Relaxed surfaces of YTiTaO6 (Cm)

Miller indices refer to the conventional cell with roughly a = 9.9 Å, b = 3.8 Å, c = 7.0 Å, beta = 119.0°. A slab's termination, or an adsorbate's site, needn't be the most stable one. Unless it was free, the lattice is the bulk crystal's, which may come from another functional.

A (10-1) slab (24 O, 4 Ta, 4 Ti and 4 Y atoms), relaxed in r2SCAN with the first 16 atoms held:
36
Lattice="3.7867 0 0 0 9.0897 0 0 0 27.7666" pbc="T T F"
O 0 2.806 11.352
Ti 1.893 3.004 11.854
O 1.893 7.794 11.956
Y 0 0.136 12.209
O 1.893 1.346 12.551
Ta 1.893 6.046 12.615
O 0 6.152 13.095
O 1.893 4.032 13.358
O 0 8.662 14.409
O 1.893 6.425 14.732
Ti 0 6.622 15.233
O 0 2.323 15.335
Y 1.893 3.754 15.589
O 0 4.964 15.931
Ta 0 0.575 15.995
O 1.893 0.681 16.474
O 0 1.277 7.735
O 1.893 8.044 8.07
O 0 4.192 8.494
Ti 0 8.506 8.535
Y 1.893 5.77 8.927
Ta 0 2.431 9.167
O 0 6.795 9.325
O 1.893 2.533 9.718
O 0 0.392 10.048
O 1.893 5.06 11.038
O 0 7.636 16.77
O 1.893 3.226 17.779
O 0 0.91 18.143
Ti 1.893 1.074 18.687
O 1.893 5.911 18.929
Y 0 7.255 18.869
Ta 1.893 4.025 19.413
O 1.893 8.49 19.367
O 0 4.271 19.937
O 1.893 2.169 20.112

A (010) slab (36 O, 6 Ta, 6 Ti and 6 Y atoms), relaxed in r2SCAN:
54
Lattice="7.0079 0 0 2.4029 8.7663 0 0 0 24.7668" pbc="T T F"
O 4.685 0.217 7.3
O 5.177 5.712 7.384
O 4.518 8.463 7.474
O 1.705 2.463 7.564
Ti 3.464 1.638 7.773
Ta 5.987 7.274 7.785
O 4.565 2.934 7.913
O 7.944 6.616 7.865
Y 9.325 8.519 7.96
Ta 1.191 2.768 9.349
Y 4.781 4.575 9.39
O 7.037 1.283 9.544
O 7.017 4.266 9.462
O 2.509 4.512 9.456
O 2.96 1.561 9.557
Ti 8.351 5.891 9.571
O 5.995 6.997 9.622
O 2.57 7.287 9.71
O 4.567 3.035 11.235
O 1.636 2.646 11.326
O 4.691 0.198 11.41
Ti 3.515 1.609 11.411
O 7.824 6.375 11.439
O 4.76 5.731 11.536
Ta 5.841 7.262 11.608
Y 9.31 8.559 11.573
O 4.57 8.616 11.664
O 6.872 4.233 13.102
O 7.063 1.348 13.231
Ta 1.135 2.879 13.159
Y 4.605 4.176 13.194
O 3.119 1.992 13.328
O 2.389 4.582 13.356
Ti 8.221 5.993 13.355
O 6.342 7.029 13.441
O 2.265 7.418 13.532
O 1.29 2.613 15.145
O 4.873 2.904 15.057
Ti 3.646 1.508 15.195
O 4.735 5.666 15.222
O 7.665 5.944 15.21
O 4.811 0.129 15.311
O 4.714 8.649 15.305
Y 0.076 0.192 15.377
Ta 5.896 7.151 15.417
Y 4.619 4.135 16.807
O 3.239 2.233 16.902
O 2.263 7.317 16.854
Ta 1.282 2.891 16.982
Ti 8.169 6.022 16.994
O 6.411 6.846 17.203
O 6.821 4.08 17.293
O 0.472 1.329 17.383
O 2.383 4.6 17.467

A (110) slab (18 O, 3 Ta, 3 Ti and 3 Y atoms), relaxed in r2SCAN with the first 9 atoms held:
27
Lattice="5.3008 0 0 -2.2568 6.3122 0 0 0 24.6561" pbc="T T F"
O 4.399 0.39 11.126
O 1.145 3.798 11.283
Ti 2.829 5.137 11.687
O -0.81 5.645 12.238
Y 2.679 1.209 12.366
O 3.696 3.238 12.381
Ta 0.091 3.824 12.93
O 1.699 5.204 13.297
O 0.864 2.232 13.53
O -1.951 5.912 7.707
O 2.722 3.082 7.881
Ti -1.234 4.474 8.332
O -0.138 2.503 8.743
O 0.566 4.971 8.737
Y 3.973 0.62 8.955
Ta 1.51 3.165 9.327
O 3.126 4.513 9.928
O 2.217 1.586 10.131
O 3.06 1.09 14.618
O -0.253 4.457 14.752
Ti 1.423 5.837 15.251
Y 1.305 1.892 15.759
O -0.012 0.063 15.91
O 2.367 3.922 16.007
Ta -1.146 4.544 16.374
O 0.151 5.996 16.737
O -0.336 3.062 17.049

A (11-2) slab (24 O, 4 Ta, 4 Ti and 4 Y atoms), relaxed in r2SCAN with the first 12 atoms held:
36
Lattice="5.3008 0 0 0.4483 8.5682 0 0 0 25.3007" pbc="T T F"
Ta 2.796 0.974 11.195
Y 4.48 6.032 11.304
Ti 0.234 2.75 11.534
O 1.895 2.6 12.268
O 4.404 1.482 12.529
O 4.847 4.12 12.476
O 2.664 5.685 12.814
O 2.946 8.424 12.772
O 5.497 7.206 12.959
Ta 1.892 7.102 13.756
Y 3.127 3.592 13.865
Ti 4.182 0.31 14.095
O 4.694 1.909 7.73
O 2.563 3.957 7.658
O 5.346 4.762 7.682
Ta 4.186 3.573 8.472
Ti 1.539 5.025 8.918
Y 5.079 0.209 8.958
O 0.972 6.706 9.39
O 3.228 4.92 9.841
O 0.479 3.961 10.046
O 3.923 2.154 10.168
O 3.937 8.037 10.274
O 1.125 1.108 10.359
O 0.508 0.12 14.878
O 3.423 1.717 15.008
O 3.463 7.664 15.054
O 1.52 5.801 15.215
O 4.152 4.795 15.414
Y 1.892 0.906 16.358
O 0.844 2.879 16.363
Ta 0.496 4.719 16.487
Ti 3.185 6.218 16.835
O 2.675 7.775 17.548
O 2.068 5.037 17.59
O 4.756 5.752 17.69
